Relaxed point defects in Ho3ONSe2 (C2/m)

Each is one defect in a periodic cell, named by the atoms that it adds and removes. Nearby atoms may have rearranged, and its site needn't be the most stable one. Unless it was free, the lattice is the bulk crystal's, which may come from another functional.

One interstitial Mn atom (Ho24MnN8O8Se16, charge +3, atomic moments summing to 3.7 μB), loosely relaxed in r2SCAN:
57
Lattice="-7.7005 5.7979 0.0339 -1.3624 3.8653 9.556 7.7005 9.6631 -0.0339" pbc="T T T"
Ho -1.716 5.905 0.434
Ho -1.754 13.406 0.427
Ho -1.701 1.945 0.496
Ho -1.704 9.667 0.498
O 0.487 1.925 1.213
O 0.335 5.737 1.264
O 0.396 9.662 1.308
O 0.299 13.615 1.265
Se -4.491 5.787 1.395
Se 3.123 7.729 1.388
Se -4.523 9.653 1.381
Se 3.041 11.628 1.406
N -1.721 11.603 1.74
N -1.689 7.72 1.752
N -1.642 3.426 2.336
N 6.031 10.133 2.305
Ho 0.612 3.908 2.399
Ho 0.395 7.731 2.431
Ho 0.355 11.598 2.433
Ho 0.569 15.445 2.379
Ho -3.351 7.741 3.07
Ho -3.403 11.591 3.096
Ho -3.664 3.907 3.222
Ho 4.001 9.639 3.169
Mn 6.34 11.608 3.415
Se 1.408 5.786 4.442
Se 1.283 9.69 4.492
Se 1.342 13.545 4.495
Se -6.679 7.724 4.577
Se -2.76 9.652 5.044
Se -2.742 13.535 5.033
Se -2.805 5.82 5.08
Se 4.714 11.603 5.18
Ho 2.068 7.727 6.397
Ho -5.635 9.666 6.465
Ho 2.004 11.601 6.469
Ho 2.086 15.46 6.478
Ho -1.731 3.89 7.098
Ho -1.743 7.748 7.055
Ho -1.743 11.616 7.05
Ho -1.706 15.411 7.065
N 0.359 7.75 7.686
N 0.381 15.447 7.739
N -7.334 9.655 7.757
N 0.335 11.602 7.759
Se 3.251 9.651 8.07
Se -4.435 11.605 8.108
O -1.749 5.806 8.216
Se -4.426 7.742 8.199
O -1.764 9.689 8.209
O -1.749 13.534 8.223
Se 3.276 13.529 8.18
O -1.757 17.353 8.202
Ho 0.392 5.82 8.935
Ho 0.355 9.656 8.958
Ho 0.354 13.532 9.018
Ho 0.343 17.383 8.971

One interstitial Mn atom (Ho24MnN8O8Se16, charge +1, atomic moments summing to 3.7 μB), loosely relaxed in r2SCAN:
57
Lattice="-7.7005 5.7979 0.0339 -1.3624 3.8653 9.556 7.7005 9.6631 -0.0339" pbc="T T T"
Ho -1.691 1.934 0.481
Ho -1.698 9.667 0.531
Ho -1.674 5.762 0.568
Ho -1.701 13.541 0.562
O 0.492 1.931 1.235
O 0.419 5.794 1.286
O 0.405 9.663 1.311
O 0.393 13.54 1.28
Se -4.505 5.798 1.4
Se 3.139 7.725 1.396
Se -4.516 9.656 1.424
Se 3.09 11.606 1.397
N -1.668 7.703 1.796
N -1.691 11.621 1.794
N -1.642 3.676 2.016
N 6.048 9.879 2.004
Ho 0.554 3.891 2.411
Ho 0.435 7.733 2.443
Ho 0.41 11.594 2.449
Ho 0.547 15.431 2.397
Ho -3.353 7.728 3.076
Ho 4.167 9.643 3.124
Ho -3.391 11.603 3.114
Ho -3.516 3.888 3.157
Mn 6.373 11.582 3.333
Se 1.411 5.8 4.469
Se 1.314 9.663 4.496
Se 1.36 13.531 4.485
Se -6.622 7.729 4.55
Se -2.787 5.819 5.076
Se -2.749 9.641 5.059
Se -2.72 13.529 5.071
Se 4.705 11.599 5.161
Ho 2.096 7.74 6.432
Ho 2.056 15.442 6.449
Ho -5.632 9.666 6.466
Ho 2.013 11.592 6.457
Ho -1.74 3.874 7.09
Ho -1.729 7.736 7.068
Ho -1.773 11.589 7.106
Ho -1.756 15.442 7.105
N 0.373 7.739 7.71
N 0.353 15.446 7.735
N -7.335 9.652 7.753
N 0.327 11.595 7.755
Se -4.446 7.725 8.131
Se 3.245 9.68 8.111
Se -4.454 11.583 8.136
Se 3.249 13.524 8.133
O -1.731 5.797 8.201
O -1.755 13.529 8.248
O -1.757 17.393 8.246
O -1.76 9.642 8.253
Ho 0.397 5.803 8.963
Ho 0.374 9.66 8.983
Ho 0.361 13.528 9.019
Ho 0.367 17.381 8.984

One interstitial Mn atom (Ho24MnN8O8Se16, charge -1, atomic moments summing to 3.7 μB), loosely relaxed in r2SCAN:
57
Lattice="-7.7005 5.7979 0.0339 -1.3624 3.8653 9.556 7.7005 9.6631 -0.0339" pbc="T T T"
Ho -1.747 1.971 0.481
Ho -1.725 5.8 0.544
Ho -1.745 13.51 0.511
Ho -1.738 9.64 0.58
O 0.387 2.031 1.224
O 0.392 5.805 1.301
O 0.383 13.463 1.279
Se -4.554 5.804 1.407
Se 3.081 7.714 1.425
O 0.382 9.646 1.35
Se 3.09 11.608 1.439
Se -4.614 9.658 1.459
N 5.983 9.68 1.634
N -1.733 3.885 1.825
N -1.727 7.721 1.845
N -1.733 11.583 1.832
Ho 0.43 15.482 2.189
Ho 0.364 3.874 2.447
Ho 0.376 7.719 2.48
Ho 0.365 11.591 2.461
Ho 4.326 9.678 3.008
Ho -3.425 3.858 3.117
Ho -3.438 7.72 3.12
Ho -3.425 11.603 3.126
Se 1.375 5.795 4.485
Se -6.509 7.656 4.534
Se 1.391 9.663 4.472
Se 1.237 13.587 4.506
Mn -0.703 15.447 4.687
Se 5.059 11.565 5.025
Se -2.756 5.791 5.071
Se -2.739 9.664 5.065
Se -2.612 13.566 5.058
Ho 2.069 7.747 6.432
Ho 2.048 11.6 6.436
Ho -5.66 9.63 6.451
Ho 1.952 15.455 6.517
Ho -1.751 3.866 7.102
Ho -1.761 7.737 7.07
Ho -1.741 11.586 7.109
Ho -1.755 15.439 7.298
N 0.349 7.738 7.696
N 0.357 11.575 7.735
N -7.349 9.671 7.751
N 0.338 15.439 7.946
Se -4.459 7.741 8.133
Se 3.207 9.656 8.133
Se -4.464 11.589 8.117
Se 3.229 13.519 8.088
O -1.767 5.815 8.206
O -1.763 9.651 8.247
O -1.764 13.439 8.318
O -1.76 17.442 8.268
Ho 0.36 5.818 8.959
Ho 0.355 9.653 9
Ho 0.371 17.412 9.044
Ho 0.366 13.485 9.083

One interstitial Mn atom (Ho24MnN8O8Se16, charge -3, atomic moments summing to 2.3 μB), loosely relaxed in r2SCAN:
57
Lattice="-7.7005 5.7979 0.0339 -1.3624 3.8653 9.556 7.7005 9.6631 -0.0339" pbc="T T T"
Ho -1.752 1.974 0.444
Ho -1.737 5.807 0.548
Ho -1.744 13.483 0.472
Ho -1.736 9.655 0.582
O 0.372 2.048 1.213
O 0.383 5.816 1.294
O 0.37 13.441 1.284
Se -4.581 5.808 1.415
Se 3.084 7.718 1.427
O 0.38 9.638 1.353
Se -4.628 9.67 1.441
N 5.982 9.671 1.496
Se 3.103 11.583 1.452
N -1.741 3.894 1.817
N -1.733 7.726 1.849
N -1.741 11.576 1.859
Ho 0.372 15.48 2.196
Ho 0.358 3.871 2.444
Ho 0.37 7.718 2.484
Ho 0.367 11.588 2.463
Ho 4.446 9.67 3.014
Ho -3.433 3.864 3.113
Ho -3.46 7.721 3.125
Ho -3.443 11.591 3.143
Se 1.328 5.799 4.469
Se -6.421 7.705 4.488
Se 1.346 9.658 4.474
Se 1.205 13.555 4.495
Mn -0.685 15.46 4.775
Se 5.13 11.568 5.016
Se -2.728 5.799 5.075
Se -2.706 9.66 5.081
Se -2.647 13.545 5.089
Ho 2.081 7.739 6.421
Ho -5.638 9.662 6.438
Ho 2.053 11.59 6.433
Ho 1.875 15.452 6.502
Ho -1.744 3.869 7.085
Ho -1.749 7.739 7.066
Ho -1.738 11.586 7.106
Ho -1.752 15.438 7.351
N 0.355 7.731 7.7
N -7.338 9.679 7.725
N 0.362 11.563 7.731
N 0.337 15.449 8.018
Se -4.462 7.737 8.12
Se 3.198 9.65 8.139
Se -4.453 11.589 8.142
Se 3.217 13.533 8.06
O -1.76 5.817 8.195
O -1.764 9.64 8.254
O -1.754 13.41 8.335
O -1.75 17.477 8.263
Ho 0.356 5.802 8.968
Ho 0.355 9.651 9.001
Ho 0.371 13.482 9.104
Ho 0.365 17.435 9.076

One interstitial Mn atom (Ho24MnN8O8Se16, charge +5, atomic moments summing to 1.9 μB), loosely relaxed in r2SCAN:
57
Lattice="-7.7005 5.7979 0.0339 -1.3624 3.8653 9.556 7.7005 9.6631 -0.0339" pbc="T T T"
Ho -1.744 13.315 0.349
Ho -1.697 1.94 0.434
Ho -1.699 5.968 0.36
Ho -1.663 9.662 0.464
O 0.443 1.916 1.245
O 0.322 5.689 1.246
O 0.431 9.661 1.307
O 0.273 13.643 1.255
Se -4.476 5.808 1.419
Se 3.164 7.707 1.366
Se -4.515 9.619 1.389
Se 3.087 11.63 1.418
N -1.641 7.728 1.719
N -1.703 11.571 1.718
Ho 0.668 3.931 2.409
Ho 0.428 7.718 2.414
Ho 0.361 11.587 2.423
Ho 0.607 15.426 2.382
N -1.655 3.339 2.497
N 6.012 10.228 2.461
Ho -3.258 7.753 3.063
Ho -3.376 11.565 3.092
Ho 3.888 9.602 3.208
Ho -3.768 3.931 3.28
Mn 6.321 11.613 3.427
Se 1.407 5.766 4.442
Se 1.279 9.688 4.489
Se 1.343 13.562 4.513
Se -7.003 7.713 4.663
Se -2.683 13.543 4.98
Se -2.796 5.819 5.072
Se -2.776 9.637 5.054
Se 4.76 11.59 5.116
Ho 2.077 7.726 6.384
Ho -5.597 9.686 6.49
Ho 2.029 11.588 6.481
Ho 2.146 15.445 6.522
Ho -1.718 7.753 7.039
Ho -1.705 11.621 7.014
Ho -1.626 15.387 7.03
Ho -1.665 3.888 7.079
N 0.378 7.739 7.686
N 0.377 11.599 7.741
N -7.29 9.664 7.785
N 0.443 15.434 7.76
Se 3.296 9.635 8.012
Se -4.421 11.624 8.089
O -1.707 17.336 8.149
O -1.735 5.798 8.223
Se -4.39 7.753 8.241
O -1.726 9.706 8.175
O -1.698 13.527 8.199
Se 3.334 13.513 8.208
Ho 0.378 9.643 8.942
Ho 0.404 5.826 8.955
Ho 0.385 13.522 9.031
Ho 0.367 17.379 8.982

One interstitial Mn atom (Ho24MnN8O8Se16, charge +7, atomic moments summing to 3.4 μB), loosely relaxed in r2SCAN:
57
Lattice="-7.7005 5.7979 0.0339 -1.3624 3.8653 9.556 7.7005 9.6631 -0.0339" pbc="T T T"
Ho -1.679 1.939 0.448
Ho -1.683 5.968 0.376
Ho -1.724 13.334 0.359
Ho -1.64 9.661 0.474
O 0.455 1.912 1.259
O 0.327 5.684 1.266
O 0.443 9.662 1.322
O 0.284 13.644 1.266
Se -4.466 5.808 1.423
Se 3.167 7.709 1.377
Se -4.502 9.627 1.377
Se 3.096 11.64 1.41
N -1.642 7.734 1.731
N -1.693 11.572 1.731
Ho 0.669 3.915 2.422
Ho 0.431 7.719 2.428
Ho 0.383 11.596 2.437
Ho 0.613 15.422 2.404
N -1.646 3.328 2.513
N 6.016 10.222 2.477
Ho -3.271 7.758 3.067
Ho -3.373 11.579 3.097
Ho 3.882 9.618 3.217
Ho -3.755 3.921 3.29
Mn 6.324 11.603 3.443
Se 1.425 5.759 4.452
Se 1.25 9.689 4.513
Se 1.36 13.573 4.527
Se -7.012 7.701 4.704
Se -2.707 13.55 5.001
Se -2.754 5.825 5.077
Se -2.794 9.654 5.081
Se 4.763 11.595 5.13
Ho 2.129 7.721 6.348
Ho -5.588 9.682 6.484
Ho 2.054 11.601 6.469
Ho 2.184 15.447 6.51
Ho -1.705 7.759 7.05
Ho -1.671 11.639 7.028
Ho -1.597 15.403 7.029
Ho -1.66 3.891 7.075
N 0.426 7.748 7.704
N -7.269 9.668 7.804
N 0.41 11.605 7.769
N 0.481 15.442 7.778
Se 3.301 9.625 8.008
Se -4.402 11.628 8.076
O -1.696 5.818 8.222
Se -4.359 7.757 8.241
O -1.699 9.714 8.178
O -1.667 13.539 8.202
Se 3.359 13.519 8.219
O -1.691 17.336 8.155
Ho 0.42 5.811 8.991
Ho 0.385 9.672 8.988
Ho 0.379 17.38 9.003
Ho 0.411 13.527 9.059

One interstitial Mn atom (Ho24MnN8O8Se16, charge -2, atomic moments summing to 3 μB), loosely relaxed in r2SCAN:
57
Lattice="-7.7005 5.7979 0.0339 -1.3624 3.8653 9.556 7.7005 9.6631 -0.0339" pbc="T T T"
Ho -1.75 1.973 0.459
Ho -1.732 5.802 0.546
Ho -1.749 13.501 0.495
Ho -1.737 9.642 0.584
O 0.382 2.035 1.221
O 0.384 5.805 1.299
O 0.383 9.64 1.348
O 0.377 13.463 1.28
Se -4.572 5.807 1.411
Se 3.082 7.71 1.419
Se 3.095 11.602 1.435
Se -4.62 9.663 1.457
N 5.984 9.679 1.567
N -1.739 3.886 1.821
N -1.733 11.579 1.837
N -1.728 7.721 1.854
Ho 0.39 15.482 2.206
Ho 0.357 3.871 2.447
Ho 0.381 7.718 2.48
Ho 0.369 11.591 2.455
Ho 4.38 9.666 3.01
Ho -3.427 3.859 3.124
Ho -3.443 7.717 3.123
Ho -3.422 11.613 3.142
Se 1.359 5.8 4.467
Se -6.508 7.679 4.534
Se 1.366 9.664 4.472
Se 1.246 13.56 4.489
Mn -0.686 15.463 4.774
Se 5.073 11.555 5.019
Se -2.564 13.578 5.049
Se -2.743 5.802 5.078
Se -2.736 9.654 5.078
Ho 2.063 7.733 6.422
Ho -5.659 9.65 6.442
Ho 2.048 11.606 6.425
Ho 1.942 15.447 6.503
Ho -1.749 3.866 7.092
Ho -1.757 7.739 7.07
Ho -1.737 11.585 7.102
Ho -1.769 15.435 7.342
N 0.351 7.737 7.697
N -7.348 9.674 7.746
N 0.359 11.571 7.727
N 0.338 15.44 7.946
Se -4.46 7.747 8.128
Se 3.191 9.649 8.134
Se -4.459 11.593 8.132
Se 3.227 13.518 8.081
O -1.761 5.816 8.2
O -1.764 9.652 8.251
O -1.761 13.421 8.327
O -1.758 17.454 8.268
Ho 0.358 5.815 8.965
Ho 0.352 9.656 9.005
Ho 0.371 13.483 9.088
Ho 0.368 17.415 9.053

One interstitial Mn atom (Ho24MnN8O8Se16, atomic moments summing to 2.9 μB), loosely relaxed in r2SCAN:
57
Lattice="-7.7005 5.7979 0.0339 -1.3624 3.8653 9.556 7.7005 9.6631 -0.0339" pbc="T T T"
Ho -1.695 1.934 0.463
Ho -1.698 9.666 0.539
Ho -1.678 5.739 0.571
Ho -1.701 13.569 0.567
O 0.499 1.934 1.225
O 0.419 5.791 1.285
O 0.407 9.661 1.303
O 0.393 13.544 1.28
Se -4.513 5.788 1.4
Se 3.128 7.735 1.398
Se -4.518 9.661 1.419
Se 3.079 11.603 1.397
N -1.677 7.706 1.807
N -1.694 11.622 1.799
N -1.649 3.675 2.02
N 6.039 9.859 1.978
Ho 0.541 3.876 2.417
Ho 0.421 7.73 2.445
Ho 0.402 11.598 2.446
Ho 0.526 15.446 2.407
Ho -3.368 7.716 3.079
Ho 4.184 9.666 3.127
Ho -3.392 11.617 3.106
Ho -3.509 3.866 3.168
Mn 6.37 11.602 3.313
Se 1.408 5.789 4.464
Se 1.302 9.665 4.496
Se 1.333 13.54 4.482
Se -6.649 7.723 4.555
Se -2.777 5.81 5.08
Se -2.758 9.657 5.061
Se 4.759 11.586 5.149
Se -2.723 13.53 5.08
Ho 2.092 7.733 6.435
Ho 2.035 11.608 6.444
Ho 2.063 15.467 6.446
Ho -5.639 9.628 6.454
Ho -1.734 3.862 7.091
Ho -1.728 7.738 7.086
Ho -1.756 11.592 7.11
Ho -1.745 15.448 7.106
N 0.375 7.741 7.718
N 0.355 15.452 7.739
N -7.336 9.639 7.759
N 0.341 11.6 7.754
Se 3.251 9.678 8.122
Se -4.436 11.569 8.144
Se 3.258 13.528 8.131
O -1.727 5.788 8.19
Se -4.427 7.735 8.155
O -1.758 13.532 8.249
O -1.761 17.384 8.248
O -1.756 9.654 8.255
Ho 0.397 5.793 8.952
Ho 0.375 9.667 8.982
Ho 0.364 13.536 9.008
Ho 0.364 17.378 8.986

One interstitial Mn atom (Ho24MnN8O8Se16, charge +2, atomic moments summing to 4.6 μB), loosely relaxed in r2SCAN:
57
Lattice="-7.7005 5.7979 0.0339 -1.3624 3.8653 9.556 7.7005 9.6631 -0.0339" pbc="T T T"
Ho -1.706 1.943 0.509
Ho -1.697 5.821 0.526
Ho -1.709 9.67 0.519
Ho -1.727 13.48 0.508
O 0.477 1.933 1.242
O 0.387 5.788 1.272
O 0.394 9.662 1.31
O 0.356 13.563 1.265
Se -4.51 5.806 1.386
Se 3.124 7.721 1.39
Se -4.523 9.658 1.396
Se 3.062 11.612 1.402
N -1.689 7.71 1.78
N -1.711 11.618 1.773
N -1.65 3.61 2.15
N 6.031 9.963 2.131
Ho 0.584 3.939 2.392
Ho 0.406 7.741 2.443
Ho 0.382 11.59 2.441
Ho 0.548 15.407 2.38
Ho -3.363 7.746 3.082
Ho 4.085 9.633 3.127
Ho -3.399 11.586 3.116
Ho -3.596 3.916 3.165
Mn 6.387 11.614 3.362
Se 1.392 5.795 4.452
Se -6.604 7.729 4.538
Se 1.292 9.67 4.49
Se 1.325 13.542 4.48
Se -2.807 5.823 5.077
Se -2.758 9.645 5.061
Se -2.75 13.542 5.061
Se 4.701 11.602 5.158
Ho 2.07 7.732 6.418
Ho -5.645 9.672 6.468
Ho 1.994 11.603 6.454
Ho 2.063 15.447 6.457
Ho -1.749 3.887 7.097
Ho -1.746 7.742 7.071
Ho -1.773 11.601 7.087
Ho -1.746 15.43 7.091
N 0.357 7.745 7.706
N 0.356 15.447 7.73
N -7.347 9.656 7.756
N 0.32 11.603 7.754
Se 3.235 9.675 8.099
Se -4.459 11.589 8.142
O -1.754 5.801 8.217
Se -4.451 7.736 8.161
O -1.776 9.664 8.243
O -1.767 13.534 8.24
Se 3.246 13.526 8.162
O -1.77 17.378 8.227
Ho 0.377 5.813 8.956
Ho 0.358 9.666 8.965
Ho 0.345 13.535 9.015
Ho 0.351 17.377 8.969

One interstitial Mn atom (Ho24MnN8O8Se16, charge +4, atomic moments summing to 2.8 μB), loosely relaxed in r2SCAN:
57
Lattice="-7.7005 5.7979 0.0339 -1.3624 3.8653 9.556 7.7005 9.6631 -0.0339" pbc="T T T"
Ho -1.717 1.944 0.43
Ho -1.715 5.957 0.393
Ho -1.755 13.349 0.385
Ho -1.692 9.665 0.479
O 0.438 1.922 1.229
O 0.317 5.717 1.258
O 0.405 9.662 1.309
O 0.276 13.633 1.263
Se -4.486 5.794 1.403
Se 3.139 7.723 1.381
Se -4.529 9.641 1.372
Se 3.06 11.629 1.409
N -1.682 7.733 1.743
N -1.718 11.585 1.733
N -1.662 3.394 2.44
Ho 0.642 3.924 2.416
Ho 0.397 7.727 2.427
N 6.007 10.174 2.408
Ho 0.354 11.593 2.428
Ho 0.591 15.439 2.392
Ho -3.328 7.757 3.073
Ho -3.4 11.573 3.095
Ho 3.912 9.627 3.206
Ho -3.745 3.914 3.267
Mn 6.301 11.614 3.377
Se 1.395 5.787 4.446
Se 1.261 9.689 4.494
Se 1.318 13.555 4.511
Se -6.743 7.72 4.586
Se -2.727 13.541 5.003
Se -2.805 5.819 5.07
Se -2.772 9.648 5.052
Se 4.721 11.595 5.149
Ho 2.065 7.735 6.395
Ho -5.623 9.667 6.465
Ho 2.013 11.597 6.476
Ho 2.108 15.47 6.485
Ho -1.736 7.755 7.043
Ho -1.726 11.621 7.032
Ho -1.672 15.4 7.044
Ho -1.701 3.885 7.079
N 0.359 7.744 7.69
N 0.408 15.443 7.744
N -7.317 9.658 7.768
N 0.354 11.606 7.753
Se 3.267 9.649 8.042
Se -4.438 11.615 8.094
O -1.75 5.8 8.214
Se -4.405 7.751 8.238
O -1.748 9.702 8.19
O -1.728 13.534 8.209
Se 3.305 13.528 8.207
O -1.737 17.344 8.175
Ho 0.389 5.822 8.947
Ho 0.361 9.654 8.953
Ho 0.363 13.531 9.027
Ho 0.348 17.381 8.978

One interstitial Mn atom (Ho24MnN8O8Se16, charge +6, atomic moments summing to 2.7 μB), loosely relaxed in r2SCAN:
57
Lattice="-7.7005 5.7979 0.0339 -1.3624 3.8653 9.556 7.7005 9.6631 -0.0339" pbc="T T T"
Ho -1.741 13.326 0.348
Ho -1.697 1.942 0.436
Ho -1.697 5.962 0.364
Ho -1.658 9.659 0.461
O 0.44 1.912 1.248
O 0.317 5.686 1.249
O 0.43 9.664 1.307
O 0.27 13.64 1.256
Se -4.479 5.802 1.418
Se 3.157 7.707 1.363
Se -4.517 9.623 1.384
Se 3.082 11.633 1.416
N -1.649 7.729 1.714
N -1.711 11.57 1.718
Ho 0.66 3.924 2.415
Ho 0.422 7.719 2.414
Ho 0.359 11.592 2.425
Ho 0.6 15.423 2.391
N -1.661 3.333 2.499
N 6.005 10.224 2.461
Ho -3.268 7.75 3.059
Ho -3.389 11.573 3.089
Ho 3.879 9.607 3.204
Ho -3.77 3.927 3.286
Mn 6.313 11.608 3.428
Se 1.398 5.768 4.441
Se 1.262 9.691 4.491
Se 1.332 13.564 4.519
Se -7.022 7.71 4.675
Se -2.718 13.541 4.997
Se -2.79 5.82 5.075
Se -2.795 9.642 5.06
Se 4.759 11.587 5.118
Ho 2.098 7.725 6.353
Ho -5.596 9.679 6.475
Ho 2.041 11.591 6.464
Ho 2.156 15.446 6.514
Ho -1.717 7.754 7.03
Ho -1.688 11.624 7.013
Ho -1.606 15.394 7.019
Ho -1.663 3.889 7.072
N 0.398 7.74 7.693
N -7.284 9.664 7.793
N 0.394 11.6 7.752
N 0.454 15.433 7.763
Se 3.289 9.628 8.004
Se -4.418 11.623 8.067
O -1.702 17.33 8.145
O -1.719 5.808 8.216
Se -4.379 7.752 8.235
O -1.712 9.706 8.17
O -1.687 13.526 8.19
Se 3.344 13.514 8.209
Ho 0.406 5.813 8.977
Ho 0.381 9.658 8.969
Ho 0.395 13.53 9.044
Ho 0.37 17.369 8.993

One interstitial Mn atom (Ho24MnN8O8Se16, charge +5, atomic moments summing to 2 μB), loosely relaxed in HSE06:
57
Lattice="-7.7005 5.7979 0.0339 -1.3624 3.8653 9.556 7.7005 9.6631 -0.0339" pbc="T T T"
Ho -1.69 1.942 0.44
Ho -1.701 5.984 0.358
Ho -1.744 13.305 0.35
Ho -1.655 9.66 0.468
O 0.448 1.918 1.238
O 0.316 5.688 1.245
O 0.437 9.661 1.307
O 0.272 13.643 1.256
Se -4.471 5.805 1.417
Se 3.163 7.704 1.358
Se -4.505 9.622 1.387
Se 3.095 11.633 1.423
N -1.634 7.733 1.72
N -1.697 11.567 1.716
Ho 0.677 3.933 2.401
Ho 0.435 7.719 2.409
Ho 0.366 11.584 2.417
Ho 0.617 15.427 2.372
N -1.651 3.33 2.51
N 6.02 10.234 2.471
Ho -3.254 7.743 3.057
Ho -3.373 11.583 3.088
Ho 3.899 9.592 3.2
Ho -3.757 3.938 3.281
Mn 6.339 11.611 3.418
Se 1.424 5.756 4.425
Se 1.297 9.697 4.494
Se 1.36 13.561 4.506
Se -6.988 7.714 4.651
Se -2.726 13.546 5
Se -2.816 5.821 5.084
Se -2.792 9.636 5.052
Se 4.786 11.588 5.101
Ho 2.065 7.704 6.383
Ho -5.604 9.706 6.499
Ho 2.019 11.602 6.488
Ho 2.141 15.425 6.53
Ho -1.726 7.756 7.042
Ho -1.712 11.624 7.02
Ho -1.626 15.383 7.037
Ho -1.673 3.889 7.091
N 0.368 7.743 7.685
N 0.37 11.599 7.74
N -7.3 9.664 7.784
N 0.439 15.432 7.764
Se 3.291 9.629 8.002
Se -4.425 11.627 8.098
O -1.739 5.8 8.226
Se -4.397 7.752 8.244
O -1.734 9.71 8.175
O -1.697 13.527 8.204
Se 3.334 13.511 8.216
O -1.713 17.328 8.155
Ho 0.398 5.829 8.948
Ho 0.366 9.645 8.937
Ho 0.385 13.518 9.027
Ho 0.356 17.378 8.977

One interstitial Mn atom (Ho24MnN8O8Se16, charge +4, atomic moments summing to 2.9 μB), loosely relaxed in HSE06:
57
Lattice="-7.7005 5.7979 0.0339 -1.3624 3.8653 9.556 7.7005 9.6631 -0.0339" pbc="T T T"
Ho -1.711 1.945 0.435
Ho -1.714 5.967 0.395
Ho -1.751 13.34 0.388
Ho -1.688 9.666 0.486
O 0.44 1.922 1.226
O 0.315 5.719 1.258
O 0.408 9.663 1.305
O 0.279 13.632 1.261
Se -4.483 5.791 1.403
Se 3.144 7.724 1.379
Se -4.524 9.645 1.369
Se 3.067 11.632 1.411
N -1.677 7.736 1.742
N -1.712 11.583 1.733
N -1.653 3.392 2.448
Ho 0.651 3.923 2.407
Ho 0.399 7.73 2.42
N 6.016 10.173 2.414
Ho 0.358 11.59 2.422
Ho 0.599 15.438 2.382
Ho -3.327 7.759 3.065
Ho -3.394 11.577 3.088
Ho 3.919 9.624 3.205
Ho -3.735 3.918 3.264
Mn 6.31 11.611 3.375
Se 1.418 5.783 4.439
Se 1.278 9.693 4.494
Se 1.34 13.553 4.506
Se -6.727 7.717 4.57
Se -2.751 13.54 5.014
Se -2.828 5.818 5.075
Se -2.789 9.649 5.052
Se 4.729 11.595 5.145
Ho 2.057 7.734 6.401
Ho -5.627 9.672 6.473
Ho 2.006 11.596 6.483
Ho 2.099 15.461 6.491
Ho -1.742 7.759 7.047
Ho -1.731 11.622 7.038
Ho -1.708 3.887 7.091
Ho -1.679 15.397 7.056
N 0.351 7.746 7.689
N 0.399 15.444 7.744
N -7.326 9.66 7.765
N 0.346 11.606 7.753
Se 3.263 9.648 8.044
Se -4.441 11.617 8.096
O -1.754 5.802 8.216
Se -4.409 7.746 8.239
O -1.754 9.704 8.191
O -1.732 13.532 8.215
Se 3.303 13.525 8.211
O -1.742 17.341 8.178
Ho 0.382 5.824 8.94
Ho 0.352 9.654 8.946
Ho 0.358 13.531 9.018
Ho 0.341 17.383 8.968

One interstitial Mn atom (Ho24MnN8O8Se16, charge +3, atomic moments summing to 3.8 μB), loosely relaxed in HSE06:
57
Lattice="-7.7005 5.7979 0.0339 -1.3624 3.8653 9.556 7.7005 9.6631 -0.0339" pbc="T T T"
Ho -1.712 5.923 0.431
Ho -1.747 13.389 0.428
Ho -1.698 1.946 0.501
Ho -1.696 9.668 0.501
O 0.486 1.925 1.217
O 0.334 5.739 1.26
O 0.4 9.662 1.308
O 0.302 13.61 1.263
Se -4.482 5.79 1.389
Se 3.138 7.728 1.38
Se -4.517 9.653 1.381
Se 3.055 11.626 1.401
N -1.71 11.598 1.747
N -1.681 7.724 1.753
N -1.641 3.423 2.335
N 6.035 10.136 2.304
Ho 0.615 3.912 2.392
Ho 0.403 7.731 2.424
Ho 0.37 11.594 2.428
Ho 0.575 15.44 2.37
Ho -3.342 7.743 3.068
Ho -3.397 11.593 3.096
Ho -3.664 3.912 3.215
Ho 4.004 9.637 3.164
Mn 6.349 11.609 3.432
Se 1.42 5.782 4.435
Se 1.305 9.685 4.483
Se 1.355 13.551 4.487
Se -6.635 7.721 4.56
Se -2.772 9.651 5.046
Se -2.757 13.542 5.036
Se -2.825 5.817 5.078
Se 4.67 11.607 5.192
Ho 2.061 7.735 6.4
Ho -5.638 9.664 6.476
Ho 1.996 11.601 6.473
Ho 2.088 15.452 6.488
Ho -1.738 3.89 7.104
Ho -1.751 7.747 7.059
Ho -1.75 11.618 7.057
Ho -1.715 15.412 7.072
N 0.35 7.749 7.686
N 0.374 15.444 7.736
N -7.342 9.655 7.758
N 0.328 11.605 7.756
Se 3.243 9.656 8.074
Se -4.449 11.607 8.109
O -1.754 5.805 8.217
Se -4.434 7.743 8.209
O -1.768 9.689 8.206
O -1.75 13.535 8.224
Se 3.271 13.523 8.196
O -1.759 17.351 8.205
Ho 0.381 5.82 8.933
Ho 0.348 9.659 8.948
Ho 0.348 13.531 9.015
Ho 0.338 17.38 8.964
